Relaxed point defects in YPtGa3 (Pnma)

Each is one defect in a periodic cell, named by the atoms that it adds and removes. Nearby atoms may have rearranged, and its site needn't be the most stable one. Unless it was free, the lattice is the bulk crystal's, which may come from another functional.

One Y vacancy (Ga36Pt12Y11), relaxed in r2SCAN:
59
Lattice="-8.2441 -4.2252 0 0 0 -10.7201 16.4883 -4.2252 0" pbc="T T T"
Y 2.464 -3.155 -10.49
Y 10.675 -3.186 -10.487
Ga 8.905 -5.426 -9.737
Ga 0.525 -5.275 -9.732
Ga 0.661 -0.921 -9.737
Pt -0.844 -3.162 -9.159
Pt 7.454 -3.182 -9.158
Pt 7.391 -7.396 -9.073
Ga 4.941 -7.474 -8.788
Ga -3.325 -3.153 -8.806
Ga 4.996 -3.126 -8.778
Ga 11.238 -5.382 -8.519
Ga 3.019 -0.95 -8.543
Ga 2.957 -5.288 -8.444
Ga -1.105 -5.29 -7.603
Ga 7.123 -5.26 -7.631
Ga -1.136 -1.077 -7.634
Ga 9.15 -7.401 -7.313
Ga 9.104 -3.198 -7.294
Ga 0.847 -3.138 -7.32
Pt 3.313 -3.172 -6.96
Pt -4.878 -3.173 -6.872
Pt 11.561 -3.166 -6.932
Ga -3.591 -5.308 -6.329
Ga 4.663 -5.28 -6.345
Ga 12.892 -5.268 -6.314
Y 6.599 -7.401 -5.581
Y -1.649 -3.17 -5.554
Y 6.608 -3.17 -5.537
Y 1.631 -5.276 -5.197
Y 9.886 -5.287 -5.163
Y 1.635 -1.044 -5.17
Ga 3.565 -3.163 -4.38
Ga 11.805 -3.167 -4.35
Ga -4.685 -3.164 -4.306
Pt 4.905 -5.277 -3.777
Pt -3.351 -5.292 -3.726
Pt 13.133 -5.263 -3.71
Ga 7.374 -5.291 -3.45
Ga -0.867 -1.061 -3.468
Ga -0.859 -5.265 -3.443
Ga 9.365 -7.393 -3.066
Ga 1.121 -3.178 -3.122
Ga 9.349 -3.155 -3.126
Ga 5.383 -7.369 -2.292
Ga -2.812 -3.168 -2.343
Ga 5.274 -3.188 -2.265
Ga 11.445 -5.394 -1.886
Ga 3.276 -5.305 -1.896
Ga 3.191 -0.952 -1.909
Pt 0.813 -5.284 -1.583
Pt 9.021 -5.237 -1.589
Pt 0.77 -1.089 -1.59
Ga -0.508 -3.187 -0.969
Ga 7.695 -3.154 -0.991
Ga 7.86 -7.385 -0.877
Y -2.49 -5.28 -0.216
Y 5.813 -5.301 -0.175
Y 14.078 -5.262 -0.225
